Relaxed structures: Fm-3m BaS(100) on Fd-3m Gd2Ti2O7(100)

5 cells of BaS(100) on 2 of Gd2Ti2O7(100), with [031] along [001]; the film is strained by +0.3% and +0.3% in the plane and +0.1% along its normal. The learned potential PET-MAD placed the film on the substrate, for up to three pairs of terminations. DFT then relaxed up to 6 Å on each side of the interface, with the rest of the substrate held and the rest of the film rigid, and the same atoms of each slab alone.

The interface (30 Ba, 32 Gd, 112 O, 30 S and 32 Ti atoms), relaxed in r2SCAN+rVV10:
236
Lattice="7.1646 7.1646 0 -7.1646 7.1646 0 0 0 53.76" pbc="T T F"
O -1.652 2.291 7.136
O -1.652 9.455 7.136
Ti -1.786 3.554 8.391
Gd -1.412 7.601 8.388
Gd 5.752 7.601 8.388
Ti -1.786 10.718 8.391
O -0.809 5.143 8.873
O -0.809 12.307 8.873
O -3.425 3.996 8.991
O 3.74 3.996 8.991
O -3.28 7.293 9.29
O 3.885 7.293 9.29
O 1.277 2.473 9.415
O 1.277 9.637 9.415
O -1.568 2.273 9.664
O -1.568 9.438 9.664
O 0.007 0.127 10.021
O 0.008 7.291 10.021
Gd -3.907 9.218 10.253
Gd 3.258 9.218 10.253
Ti -0.111 5.514 10.646
Ti -0.111 12.679 10.646
Ti 0.162 1.99 10.696
Gd -3.611 5.621 10.651
Gd 3.554 5.621 10.651
Ti 0.162 9.154 10.696
O 0 3.735 11.547
O 0 10.9 11.547
O -5.646 5.792 11.618
O 1.519 5.792 11.618
O -1.573 5.749 11.68
O 5.591 5.749 11.68
O -3.599 3.656 11.805
O 3.566 3.656 11.805
O -5.59 8.737 11.875
O 1.574 8.737 11.875
O -1.327 1.506 12.03
O -1.327 8.671 12.03
O -3.592 7.155 12.424
O 3.573 7.155 12.424
Gd -1.804 3.546 13.076
Gd 1.836 3.604 13.14
Ti -5.33 7.201 13.14
Ti 1.835 7.201 13.14
Ti -1.779 7.288 13.119
Ti 5.386 7.288 13.119
Gd -1.804 10.711 13.076
Gd 1.836 10.768 13.14
O 0 0 13.905
O 0 7.165 13.905
O 0 3.582 14.373
O -5.043 5.704 14.373
O -2.122 5.704 14.373
O 2.122 5.704 14.373
O 5.043 5.704 14.373
O -5.043 8.625 14.373
O -2.122 8.625 14.373
O 2.122 8.625 14.373
O 5.043 8.625 14.373
O 0 10.747 14.373
O -3.582 3.582 14.84
O 3.582 3.582 14.84
Gd 0 1.791 15.639
Ti -3.582 5.373 15.639
Gd 0 5.373 15.639
Ti 3.582 5.373 15.639
Ti -3.582 8.956 15.639
Gd 0 8.956 15.639
Ti 3.582 8.956 15.639
Gd 0 12.538 15.639
O -3.582 7.165 16.438
O 3.582 7.165 16.438
O 0 0 16.906
O -2.122 2.122 16.906
O 2.122 2.122 16.906
O -5.043 5.043 16.906
O -2.122 5.043 16.906
O 2.122 5.043 16.906
O 5.043 5.043 16.906
O 0 7.165 16.906
O -2.122 9.286 16.906
O 2.122 9.286 16.906
O 0 3.582 17.373
O 0 10.747 17.373
Ti -1.791 3.582 18.172
Ti 1.791 3.582 18.172
Gd -5.373 7.165 18.172
Gd -1.791 7.165 18.172
Gd 1.791 7.165 18.172
Gd 5.373 7.165 18.172
Ti -1.791 10.747 18.172
Ti 1.791 10.747 18.172
O -3.582 3.582 18.971
O 3.582 3.582 18.971
O -1.461 2.122 19.439
O 1.46 2.122 19.439
O -1.46 5.043 19.439
O 1.46 5.043 19.439
O -3.582 7.165 19.439
O 3.582 7.165 19.439
O -1.46 9.286 19.439
O 1.46 9.286 19.439
O -1.461 12.207 19.439
O 1.46 12.207 19.439
O 0 0 19.906
O 0 7.165 19.906
Ti 0 1.791 20.705
Gd -3.582 5.373 20.705
Ti 0 5.373 20.705
Gd 3.582 5.373 20.705
Gd -3.582 8.956 20.705
Ti 0 8.956 20.705
Gd 3.582 8.956 20.705
Ti 0 12.538 20.705
O 0 3.582 21.504
O 0 10.747 21.504
O -1.46 1.461 21.972
O 1.46 1.461 21.972
O -3.582 3.582 21.972
O 3.582 3.582 21.972
O -5.704 5.704 21.972
O -1.46 5.704 21.972
O 1.461 5.704 21.972
O 5.704 5.704 21.972
O -1.46 8.625 21.972
O 1.46 8.625 21.972
O -3.582 7.165 22.439
O 3.582 7.165 22.439
Gd -1.755 3.541 23.248
Ti -5.384 7.061 23.242
Ti -1.775 7.141 23.169
Ti 1.786 7.059 23.22
Ti 5.385 7.118 23.231
Gd -1.77 10.778 23.238
Gd 1.767 3.639 23.277
Gd 1.786 10.842 23.28
O -0.021 7.19 23.896
O -0.02 14.254 24.046
O -4.834 5.732 24.33
O 2.122 5.703 24.409
O -1.992 5.634 24.499
O 5.03 5.678 24.481
O -0.005 3.508 24.601
O -5.177 8.622 24.642
O -2.069 8.621 24.629
O 2.027 8.644 24.579
O -0.008 10.806 24.569
O 5.105 8.586 24.709
O -3.591 10.68 24.822
O 3.607 10.662 24.856
Gd -0.035 8.77 25.59
Ti -3.674 8.887 25.635
Ti -3.368 5.247 25.711
Ti 3.454 8.86 25.676
Gd -0.01 1.573 25.783
Ti 3.633 5.243 25.79
Gd -0.37 12.5 26.05
Gd -0.209 5.193 26.064
O -3.538 7.112 26.376
O 3.518 7.148 26.36
O 2.008 12.104 26.682
O 2.041 4.964 26.856
O -2.228 4.797 27.02
O 4.858 4.895 27.015
O 0.14 7.168 27.08
O -6.777 7.133 27.254
O -4.125 9.478 27.326
O -0.1 10.368 27.305
O 2.6 9.305 27.374
O 0.165 3.223 27.499
Ti 1.553 10.8 27.822
Gd 1.989 6.989 28.098
Ti 1.799 3.562 28.168
Gd -4.792 6.744 28.162
O 1.536 11.949 29.195
O 1.632 5.033 29.293
Ba -1.856 8.994 29.525
Ba -0.895 4.319 30.136
S 2.037 2.215 30.197
S 0.855 7.784 30.543
S -3.284 6.228 30.557
S 4.761 8.591 30.758
Ba 0.181 14.129 30.751
Ba 3.395 5.71 31.067
Ba 2.239 10.414 31.131
S -1.109 11.427 31.073
S -0.782 4.389 33.675
Ba -3.595 5.961 33.832
Ba 0.499 7.325 33.843
Ba 2.034 2.872 33.88
S -6.587 7.22 33.872
S 3.357 5.823 34.043
Ba 4.917 8.726 33.964
S -2.298 8.712 34.089
S 2.062 10.193 34.089
Ba -0.887 11.495 34.073
S 2.016 2.974 37.151
Ba -0.85 4.407 37.151
S -3.716 5.84 37.151
Ba 3.449 5.84 37.151
Ba -6.582 7.273 37.151
S 0.583 7.273 37.151
Ba -2.283 8.706 37.151
S 4.882 8.706 37.151
Ba 2.016 10.139 37.151
S -0.85 11.572 37.151
Ba 2.016 2.974 40.35
S -0.85 4.407 40.35
Ba -3.716 5.84 40.35
S 3.449 5.84 40.35
S -6.582 7.273 40.35
Ba 0.583 7.273 40.35
S -2.283 8.706 40.35
Ba 4.882 8.706 40.35
S 2.016 10.139 40.35
Ba -0.85 11.572 40.35
S 2.021 2.977 43.562
Ba -0.847 4.412 43.554
S -3.711 5.842 43.562
Ba 3.452 5.845 43.554
Ba -6.578 7.278 43.554
S 0.588 7.275 43.562
Ba -2.28 8.711 43.554
S 4.886 8.708 43.562
Ba 2.019 10.144 43.554
S -0.845 11.574 43.562
Ba 2.014 2.979 46.687
S -0.85 4.413 46.684
Ba -3.718 5.845 46.687
S 3.449 5.845 46.684
S -6.582 7.278 46.684
Ba 0.581 7.278 46.687
S -2.283 8.711 46.684
Ba 4.88 8.711 46.687
S 2.016 10.144 46.684
Ba -0.852 11.577 46.687

The strained slab of Fm-3m BaS(100) alone (30 Ba and 30 S atoms), relaxed in r2SCAN+rVV10:
60
Lattice="7.1646 7.1646 0 -7.1646 7.1646 0 0 0 30.24" pbc="T T F"
S 1.965 3.006 7.186
Ba -0.902 4.438 7.182
S -3.767 5.871 7.185
Ba 3.4 5.869 7.181
Ba -6.633 7.304 7.182
S 0.532 7.308 7.185
Ba -2.332 8.736 7.182
S 4.833 8.738 7.187
Ba 1.966 10.169 7.182
S -0.901 11.605 7.186
Ba 1.966 3.014 10.316
S -0.903 4.447 10.311
Ba -3.768 5.878 10.318
S 3.396 5.878 10.31
S -6.634 7.313 10.313
Ba 0.53 7.31 10.316
S -2.335 8.745 10.311
Ba 4.831 8.743 10.319
S 1.962 10.178 10.312
Ba -0.901 11.609 10.319
S 1.963 3.012 13.524
Ba -0.903 4.445 13.524
S -3.769 5.878 13.524
Ba 3.396 5.878 13.524
Ba -6.635 7.311 13.524
S 0.53 7.311 13.524
Ba -2.336 8.744 13.524
S 4.828 8.744 13.524
Ba 1.963 10.177 13.524
S -0.903 11.61 13.524
Ba 1.963 3.012 16.723
S -0.903 4.445 16.723
Ba -3.769 5.878 16.723
S 3.396 5.878 16.723
S -6.635 7.311 16.723
Ba 0.53 7.311 16.723
S -2.336 8.744 16.723
Ba 4.828 8.744 16.723
S 1.963 10.177 16.723
Ba -0.903 11.61 16.723
S 1.967 3.014 19.934
Ba -0.9 4.45 19.927
S -3.764 5.88 19.934
Ba 3.399 5.883 19.927
Ba -6.632 7.315 19.927
S 0.534 7.313 19.934
Ba -2.333 8.748 19.927
S 4.833 8.746 19.934
Ba 1.966 10.181 19.927
S -0.899 11.612 19.934
Ba 1.961 3.017 23.059
S -0.903 4.45 23.057
Ba -3.771 5.883 23.059
S 3.395 5.883 23.057
S -6.635 7.316 23.057
Ba 0.528 7.316 23.059
S -2.336 8.749 23.057
Ba 4.827 8.749 23.059
S 1.962 10.182 23.057
Ba -0.905 11.615 23.059

The interface (30 Ba, 32 Gd, 112 O, 30 S and 32 Ti atoms), relaxed in r2SCAN+rVV10:
236
Lattice="7.1646 7.1646 0 -7.1646 7.1646 0 0 0 53.76" pbc="T T F"
O -2.132 5.145 6.69
O 5.033 5.145 6.69
O -2.135 9.179 6.694
O 5.03 9.179 6.694
Ti -2.216 3.58 7.598
Gd -1.688 7.16 7.608
Gd 5.477 7.16 7.608
Ti -2.216 10.744 7.598
O 3.422 3.583 8.726
O 3.422 10.748 8.726
O -3.311 7.164 8.94
O 3.854 7.164 8.94
O -1.302 2.287 9.01
O -1.3 4.877 9.007
O -1.302 9.452 9.01
O -1.3 12.042 9.007
O -0.029 7.164 9.437
O 7.136 7.164 9.437
Gd -3.489 5.367 10.106
Gd 3.675 5.367 10.106
Gd -3.487 8.965 10.104
Gd 3.678 8.965 10.104
Ti -0.191 1.732 10.285
Ti -0.192 5.425 10.288
Ti -0.191 8.897 10.285
Ti -0.192 12.59 10.288
O 0.037 3.582 11.062
O 0.037 10.747 11.062
O -5.589 5.686 11.226
O 1.576 5.686 11.226
O -5.588 8.645 11.225
O 1.577 8.645 11.225
O -3.544 3.581 11.469
O -1.533 5.698 11.471
O 5.631 5.698 11.471
O -1.532 8.631 11.471
O 5.633 8.631 11.471
O -3.544 10.746 11.469
O -3.558 7.163 11.983
O 3.606 7.163 11.983
Gd 1.781 3.582 12.595
Ti -5.279 7.165 12.573
Ti 1.885 7.165 12.573
Gd 1.781 10.747 12.595
Gd -1.816 3.583 12.714
Gd -1.816 10.747 12.714
Ti -1.77 7.165 12.816
Ti 5.394 7.165 12.816
O 0 0 13.463
O 0 7.165 13.463
O 0 3.582 13.93
O -5.043 5.704 13.93
O -2.122 5.704 13.93
O 2.122 5.704 13.93
O 5.043 5.704 13.93
O -5.043 8.625 13.93
O -2.122 8.625 13.93
O 2.122 8.625 13.93
O 5.043 8.625 13.93
O 0 10.747 13.93
O -3.582 3.582 14.398
O 3.582 3.582 14.398
Gd 0 1.791 15.197
Ti -3.582 5.373 15.197
Gd 0 5.373 15.197
Ti 3.582 5.373 15.197
Ti -3.582 8.956 15.197
Gd 0 8.956 15.197
Ti 3.582 8.956 15.197
Gd 0 12.538 15.197
O -3.582 7.165 15.996
O 3.582 7.165 15.996
O 0 0 16.463
O -2.122 2.122 16.463
O 2.122 2.122 16.463
O -5.043 5.043 16.463
O -2.122 5.043 16.463
O 2.122 5.043 16.463
O 5.043 5.043 16.463
O 0 7.165 16.463
O -2.122 9.286 16.463
O 2.122 9.286 16.463
O 0 3.582 16.931
O 0 10.747 16.931
Ti -1.791 3.582 17.73
Ti 1.791 3.582 17.73
Gd -5.373 7.165 17.73
Gd -1.791 7.165 17.73
Gd 1.791 7.165 17.73
Gd 5.373 7.165 17.73
Ti -1.791 10.747 17.73
Ti 1.791 10.747 17.73
O -3.582 3.582 18.529
O 3.582 3.582 18.529
O -1.461 2.122 18.997
O 1.46 2.122 18.997
O -1.46 5.043 18.997
O 1.46 5.043 18.997
O -3.582 7.165 18.997
O 3.582 7.165 18.997
O -1.46 9.286 18.997
O 1.46 9.286 18.997
O -1.461 12.207 18.997
O 1.46 12.207 18.997
O 0 0 19.464
O 0 7.165 19.464
Ti 0 1.791 20.263
Gd -3.582 5.373 20.263
Ti 0 5.373 20.263
Gd 3.582 5.373 20.263
Gd -3.582 8.956 20.263
Ti 0 8.956 20.263
Gd 3.582 8.956 20.263
Ti 0 12.538 20.263
O 0 3.582 21.062
O 0 10.747 21.062
O -1.46 1.461 21.53
O 1.46 1.461 21.53
O -3.582 3.582 21.53
O 3.582 3.582 21.53
O -5.704 5.704 21.53
O -1.46 5.704 21.53
O 1.461 5.704 21.53
O 5.704 5.704 21.53
O -1.46 8.625 21.53
O 1.46 8.625 21.53
O -3.582 7.165 21.997
O 3.582 7.165 21.997
Ti -5.368 7.154 22.709
Ti 1.773 7.167 22.689
Gd 1.759 3.573 22.778
Ti -1.709 7.143 22.838
Ti 5.418 7.129 22.817
Gd -1.768 10.724 22.797
Gd 1.796 10.723 22.813
Gd -1.762 3.591 22.851
O 0.016 7.212 23.447
O 0.015 14.306 23.435
O 2.01 5.711 24.019
O 0.011 10.703 23.991
O 0.035 3.59 24.085
O -5.135 5.621 24.081
O -5.169 8.671 24.079
O -1.939 5.637 24.195
O 5.145 5.675 24.157
O 2.026 8.603 24.151
O 5.179 8.607 24.24
O -1.965 8.664 24.21
O -3.546 10.748 24.307
O 3.616 10.68 24.353
Ti -3.595 5.344 25.126
Ti -3.657 8.938 25.127
Ti 3.385 5.38 25.156
Ti 3.512 8.821 25.24
Gd 0.005 12.589 25.248
Gd 0.012 1.715 25.341
Gd 0.051 8.88 25.36
Gd 0.228 5.261 25.616
O -3.552 7.149 25.72
O 3.65 7.061 25.975
O 2.301 4.766 26.396
O -6.534 7.123 26.432
O 0.379 10.806 26.538
O 0.428 7.184 26.717
O -4.131 9.461 26.74
O 0.099 3.367 26.849
O -3.956 4.853 26.785
O 2.966 9.366 26.826
Gd -4.787 7.076 27.699
Ti 1.783 10.906 27.766
Ti 1.703 3.283 27.911
Gd 2.086 7.451 28.143
O 1.47 12.404 28.67
O 1.684 1.701 28.82
O 1.365 9.462 28.759
O 1.986 4.714 28.881
S 1.985 7.314 30.92
S -2.405 8.671 31.094
Ba 0.447 10.344 31.055
Ba 3.282 4.36 31.157
S -3.744 4.51 31.249
Ba -0.961 5.878 31.223
Ba -5.411 7.382 31.244
Ba 4.794 8.837 31.319
S -1.11 13.123 31.26
S 0.343 3.067 31.472
Ba 1.893 7.346 34.335
Ba -2.404 8.784 34.314
S 0.473 10.191 34.313
Ba -3.847 4.499 34.366
S 3.308 4.484 34.373
S -0.953 5.947 34.352
S -5.282 7.349 34.381
S 4.725 8.77 34.394
Ba -0.992 13.054 34.374
Ba 0.459 3.054 34.464
S 0.456 3.048 37.567
S -3.843 4.481 37.567
Ba 3.322 4.481 37.567
Ba -0.977 5.914 37.567
Ba -5.276 7.347 37.567
S 1.889 7.347 37.567
S -2.41 8.78 37.567
Ba 4.755 8.78 37.567
Ba 0.456 10.213 37.567
S -0.977 13.079 37.567
Ba 0.456 3.048 40.765
Ba -3.843 4.481 40.765
S 3.322 4.481 40.765
S -0.977 5.914 40.765
S -5.276 7.347 40.765
Ba 1.889 7.347 40.765
Ba -2.41 8.78 40.765
S 4.755 8.78 40.765
S 0.456 10.213 40.765
Ba -0.977 13.079 40.765
S 0.458 3.053 43.977
S -3.841 4.486 43.977
Ba 3.326 4.484 43.969
Ba -0.973 5.917 43.969
Ba -5.271 7.35 43.969
S 1.891 7.352 43.977
S -2.408 8.784 43.977
Ba 4.759 8.783 43.969
Ba 0.46 10.216 43.969
S -0.975 13.083 43.977
Ba 0.461 3.046 47.102
Ba -3.838 4.479 47.102
S 3.327 4.481 47.099
S -0.972 5.914 47.099
S -5.271 7.347 47.099
Ba 1.894 7.345 47.102
Ba -2.405 8.778 47.102
S 4.76 8.78 47.099
S 0.461 10.213 47.099
Ba -0.972 13.077 47.102
